Relaxed point defects in Mg30CdFeO32 (P4/mmm)

Each is one defect in a periodic cell, named by the atoms that it adds and removes. Nearby atoms may have rearranged, and its site needn't be the most stable one. Unless it was free, the lattice is the bulk crystal's, which may come from another functional.

One O vacancy (Cd2Fe2Mg60O63, net moment 8 μB), relaxed in r2SCAN+U:
127
Lattice="0 8.4714 -8.4481 8.4714 0 -8.4481 0 -8.4714 -8.4481" pbc="T T T"
O 6.363 0.002 -21.127
O 8.47 2.109 -21.127
O 8.466 -4.236 -19.024
O 6.344 -2.127 -19.023
O 4.236 -0.005 -19.024
Mg 6.354 0.004 -19.017
Mg 4.236 2.132 -18.985
O 6.353 2.118 -19.005
Mg 8.468 2.118 -19.017
Mg 6.339 4.236 -18.985
O 8.466 -6.369 -16.902
O 6.456 -4.236 -16.91
Mg 8.461 -4.236 -16.916
Mg 6.37 -2.101 -16.908
O 8.466 -2.102 -16.902
O 4.236 -2.015 -16.91
O 2.102 -0.005 -16.902
Mg 4.236 -0.011 -16.916
O 6.369 -0.005 -16.902
O 4.236 1.999 -16.902
Mg 6.363 2.108 -16.906
O 6.472 4.236 -16.902
Cd 4.236 4.236 -16.32
Mg 6.365 -8.457 -14.789
Mg 4.236 -6.37 -14.763
Mg 8.457 -6.365 -14.789
O 6.345 -6.345 -14.791
Mg 2.102 -4.236 -14.763
Mg 6.37 -4.236 -14.763
O 8.441 -4.236 -14.781
Mg 0.015 -2.106 -14.789
O 2.127 -2.127 -14.791
Mg 4.236 -2.102 -14.763
O 6.345 -2.127 -14.791
Mg 8.457 -2.106 -14.789
O 0 0 -14.788
Mg 2.106 -0.015 -14.789
O 4.236 -0.03 -14.781
Mg 6.365 -0.015 -14.789
Mg 4.236 1.979 -14.775
O 2.112 2.112 -14.793
O 6.359 2.112 -14.793
Mg 6.492 4.236 -14.775
O 6.359 6.359 -14.793
O 4.236 -4.236 -14.669
Fe 4.236 4.236 -12.777
Mg 4.236 -8.451 -12.663
O 4.236 -6.417 -12.663
Mg 2.126 -6.345 -12.664
Mg 6.345 -6.345 -12.664
Mg 0.021 -4.236 -12.663
O 2.055 -4.236 -12.663
O 6.417 -4.236 -12.663
Mg 8.451 -4.236 -12.663
O 0.002 -2.109 -12.679
Mg 2.126 -2.126 -12.664
O 4.236 -2.055 -12.663
Mg 6.345 -2.126 -12.664
O 8.47 -2.109 -12.679
Mg 0 0 -12.674
O 2.109 -0.002 -12.679
Mg 4.236 -0.021 -12.663
O 6.363 -0.002 -12.679
Mg 2.113 2.113 -12.687
O 4.236 2.056 -12.709
Mg 6.359 2.113 -12.687
O 2.056 4.236 -12.709
O 6.415 4.236 -12.709
O 4.236 6.415 -12.709
Mg 6.359 6.359 -12.687
Fe 4.236 -4.236 -12.624
O 4.236 4.236 -10.731
O 2.118 -6.353 -10.557
O 4.236 -4.236 -10.589
Mg 0.004 -2.118 -10.569
O 2.118 -2.118 -10.557
O 6.353 -2.118 -10.557
Mg 8.468 -2.118 -10.569
O 0 0 -10.569
Mg 2.118 -0.004 -10.569
O 4.236 0.005 -10.576
Mg 6.354 -0.004 -10.569
O 2.127 2.127 -10.575
Mg 4.236 2.094 -10.602
O 6.344 2.127 -10.575
O 0.005 4.236 -10.576
Mg 2.094 4.236 -10.602
Mg 6.378 4.236 -10.602
O 2.127 6.344 -10.575
Mg 4.236 6.378 -10.602
Mg 2.132 -4.236 -10.537
Mg 4.236 -2.132 -10.537
Mg 2.108 -6.363 -8.458
O 1.999 -4.236 -8.454
Mg 2.108 -2.108 -8.458
Mg 6.363 -2.108 -8.458
O 4.236 -1.999 -8.454
Mg 0 0 -8.461
O 2.102 0.005 -8.454
Mg 4.236 0.011 -8.468
O 6.369 0.005 -8.454
O 4.236 2.015 -8.462
O 0.005 2.102 -8.454
Mg 2.101 2.101 -8.46
Mg 6.37 2.101 -8.46
Mg 0.011 4.236 -8.468
O 2.015 4.236 -8.462
Cd 4.236 4.236 -8.471
O 0.005 6.369 -8.454
Mg 2.101 6.37 -8.46
Mg 1.979 -4.236 -6.327
O 2.112 -2.112 -6.344
Mg 4.236 -1.979 -6.327
O 0 0 -6.34
Mg 2.106 0.015 -6.341
O 4.236 0.03 -6.332
Mg 0.015 2.106 -6.341
O 2.127 2.127 -6.343
O 0.03 4.236 -6.332
Mg 2.113 -2.113 -4.239
Mg 0 0 -4.226
O 2.109 0.002 -4.231
O 0.002 2.109 -4.231
O 0 0 -2.121
Mg 2.118 0.004 -2.121
Mg 0.004 2.118 -2.121
Mg 0 0 -0.012
